Relaxed surfaces of Zr3B4N (R-3m)

Miller indices refer to the conventional cell with roughly a = 3.2 Å, c = 29.3 Å. A slab's termination, or an adsorbate's site, needn't be the most stable one. Unless it was free, the lattice is the bulk crystal's, which may come from another functional.

A (01-18) slab (20 B, 5 N and 15 Zr atoms), relaxed in r2SCAN:
40
Lattice="3.1741 0 0 0 12.2842 0 0 0 24.607" pbc="T T F"
B 1.587 0.587 7.701
B 0 5.11 7.667
N 0 8.661 7.813
Zr 0 2.497 7.914
Zr 1.587 7.059 7.89
Zr 1.587 10.285 8.048
B 1.587 4.476 8.123
B 0 12.269 8.205
B 1.587 3.351 9.7
B 0 11.166 9.782
Zr 1.587 0.82 10.141
Zr 0 5.281 10.07
N 1.587 6.972 10.058
Zr 0 8.645 10.191
B 0 2.765 10.397
B 1.587 10.57 10.47
B 0 1.693 11.917
B 1.587 9.5 11.987
Zr 1.587 3.61 12.243
N 0 5.304 12.303
Zr 0 11.446 12.303
Zr 1.587 6.998 12.364
B 1.587 1.108 12.62
B 0 8.915 12.69
B 1.587 0.038 14.137
B 0 7.843 14.21
Zr 0 1.963 14.416
N 1.587 3.635 14.549
Zr 0 5.326 14.537
Zr 1.587 9.787 14.466
B 0 11.726 14.825
B 1.587 7.256 14.907
B 0 10.623 16.402
B 1.587 6.132 16.484
Zr 1.587 0.323 16.559
Zr 1.587 3.549 16.717
Zr 0 8.111 16.693
N 0 1.947 16.794
B 0 5.498 16.94
B 1.587 10.021 16.906

A (01-15) slab (40 B, 10 N and 30 Zr atoms), relaxed in r2SCAN:
80
Lattice="3.1741 0 0 0 21.7402 0 0 0 27.4639" pbc="T T F"
Zr 0 21.658 7.609
B 0 8.59 7.832
B 1.587 19.835 7.761
B 1.587 8.424 8.274
B 0 19.376 8.397
Zr 0 6.341 8.535
N 1.587 4.748 8.628
Zr 1.587 17.432 8.629
N 0 15.805 8.702
Zr 0 3.227 9.04
B 1.587 1.213 9.146
Zr 1.587 14.262 9.075
B 0 12.32 9.22
B 1.587 11.808 9.818
B 0 0.793 9.932
Zr 0 9.845 9.884
B 1.587 7.732 9.997
Zr 1.587 20.601 10.095
B 0 18.633 10.159
B 0 7.326 10.818
Zr 1.587 5.352 10.961
Zr 0 16.271 11.043
B 1.587 18.205 10.957
N 0 3.667 11.156
N 1.587 14.605 11.218
Zr 1.587 1.993 11.518
B 1.587 11.001 11.548
Zr 0 12.958 11.547
B 0 0.083 11.669
B 0 10.551 12.333
Zr 1.587 8.57 12.395
B 0 6.586 12.497
B 1.587 21.393 12.478
B 1.587 17.457 12.649
Zr 0 19.42 12.57
B 1.587 6.159 13.315
Zr 0 4.185 13.428
Zr 1.587 15.076 13.475
B 0 17.036 13.459
N 1.587 2.539 13.732
N 0 13.409 13.732
Zr 0 0.893 14.036
B 0 9.781 14.005
Zr 1.587 11.741 13.989
B 1.587 20.659 14.149
B 1.587 9.36 14.815
Zr 0 7.397 14.894
B 1.587 5.425 14.986
B 0 20.232 14.967
B 0 16.266 15.131
Zr 1.587 18.248 15.068
B 0 4.995 15.795
Zr 1.587 3.084 15.946
Zr 0 13.859 15.917
B 1.587 15.816 15.916
N 1.587 12.212 16.246
N 0 1.41 16.308
Zr 0 10.546 16.421
B 1.587 8.613 16.507
Zr 1.587 21.465 16.503
B 0 19.492 16.646
B 0 8.184 17.305
Zr 1.587 6.216 17.369
B 0 4.284 17.532
B 1.587 19.086 17.467
B 1.587 15.009 17.645
Zr 0 16.973 17.579
B 0 14.497 18.244
B 1.587 3.864 18.318
Zr 0 1.851 18.424
Zr 1.587 12.555 18.389
N 1.587 0.329 18.836
Zr 1.587 9.385 18.835
N 0 11.013 18.762
Zr 0 20.476 18.929
B 0 7.442 19.067
B 1.587 18.393 19.19
B 0 18.227 19.632
B 1.587 6.982 19.703
Zr 0 5.159 19.855

A (0 1 -1 11) slab (48 B, 12 N and 36 Zr atoms), relaxed in r2SCAN:
96
Lattice="6.3482 0 0 1.5871 14.0982 0 0 0 26.532" pbc="T T F"
N 6.349 10.84 7.556
Zr 1.533 12.127 7.919
Zr 4.815 12.127 7.92
B 3.179 0.531 8.038
B 6.34 0.533 8.042
Zr 1.587 2.359 8.512
Zr 4.759 2.369 8.526
B 3.175 13.981 8.513
B 6.346 13.97 8.484
B 1.586 4.936 8.661
B 4.759 4.943 8.659
B 3.172 4.25 9.024
B 6.348 4.248 9.019
Zr 3.175 6.809 9.164
Zr 6.346 6.801 9.158
N 1.591 8.365 9.354
N 4.756 8.364 9.357
Zr 6.35 9.969 9.577
Zr 3.171 9.98 9.74
B 3.174 12.593 9.763
B 6.347 12.628 9.832
B 1.579 11.889 10.347
B 3.173 2.914 10.414
B 6.348 2.916 10.413
B 4.769 11.889 10.35
Zr 3.17 0.361 10.475
Zr 6.351 0.363 10.471
B 1.586 2.227 11.016
B 4.761 2.225 11.019
Zr 1.587 4.762 11.067
Zr 4.76 4.756 11.065
N 3.174 6.422 11.296
N 6.347 6.418 11.296
B 1.584 10.598 11.647
Zr 1.586 8.057 11.672
Zr 4.763 8.057 11.672
B 4.764 10.596 11.651
B 3.175 9.918 12.248
B 6.347 9.913 12.229
Zr 3.172 12.464 12.322
B 1.586 0.937 12.356
B 4.762 0.937 12.359
Zr 6.349 12.478 12.351
B 3.174 0.244 12.962
B 6.348 0.243 12.963
Zr 3.174 2.782 12.958
Zr 6.349 2.78 12.959
N 1.587 4.44 13.263
N 4.761 4.446 13.269
Zr 3.175 6.104 13.574
Zr 6.348 6.105 13.573
B 3.174 8.642 13.57
B 6.348 8.643 13.569
B 1.587 7.948 14.173
B 4.763 7.949 14.176
Zr 1.587 10.506 14.181
Zr 4.763 10.52 14.21
B 1.589 13.071 14.303
B 4.76 13.066 14.284
Zr 1.585 0.829 14.86
Zr 4.763 0.829 14.86
B 3.171 12.387 14.881
B 6.352 12.386 14.885
N 3.174 2.463 15.236
N 6.35 2.467 15.236
Zr 1.588 4.129 15.467
Zr 4.761 4.123 15.465
B 1.587 6.66 15.513
B 4.762 6.658 15.516
B 3.175 5.971 16.118
B 6.348 5.97 16.119
Zr 3.179 8.524 16.057
Zr 6.345 8.522 16.061
B 3.166 11.095 16.182
B 6.357 11.095 16.185
B 1.588 10.355 16.701
B 4.761 10.391 16.769
Zr 4.764 13.004 16.792
Zr 1.586 13.015 16.955
N 1.592 0.522 17.175
N 4.757 0.52 17.178
Zr 3.174 2.077 17.368
Zr 6.35 2.085 17.374
B 3.176 4.636 17.508
B 6.348 4.638 17.513
B 1.589 3.943 17.873
B 4.762 3.95 17.871
Zr 1.589 6.516 18.006
Zr 4.761 6.526 18.02
B 1.589 9.014 18.048
B 4.76 9.003 18.019
B 3.17 8.355 18.494
B 6.356 8.353 18.491
Zr 3.12 10.857 18.612
Zr 6.402 10.857 18.613
N 1.586 12.144 18.976

A (10-14) slab (16 B, 4 N and 12 Zr atoms), relaxed in r2SCAN:
32
Lattice="3.1741 0 0 0 10.5168 0 0 0 25.422" pbc="T T F"
Zr 0 3.483 7.626
B 1.587 5.326 7.874
B 0 5.661 8.592
N 1.587 2.414 8.738
Zr 1.587 7.64 8.869
B 0 9.468 9.206
B 1.587 9.89 9.899
Zr 0 1.414 10.027
Zr 1.587 4.307 10.134
B 0 6.326 10.338
B 1.587 6.609 11.202
N 0 3.313 11.415
Zr 0 8.572 11.468
B 1.587 0.086 11.615
B 0 0.375 12.473
Zr 1.587 2.369 12.727
Zr 0 5.274 12.695
B 1.587 7.267 12.949
B 0 7.557 13.807
N 1.587 4.33 14.007
Zr 1.587 9.588 13.954
B 0 1.034 14.22
B 1.587 1.317 15.084
Zr 0 3.336 15.288
Zr 1.587 6.229 15.395
B 0 8.27 15.523
B 1.587 8.692 16.216
Zr 0 0.002 16.553
N 0 5.228 16.684
B 1.587 1.981 16.83
B 0 2.317 17.548
Zr 1.587 4.16 17.796
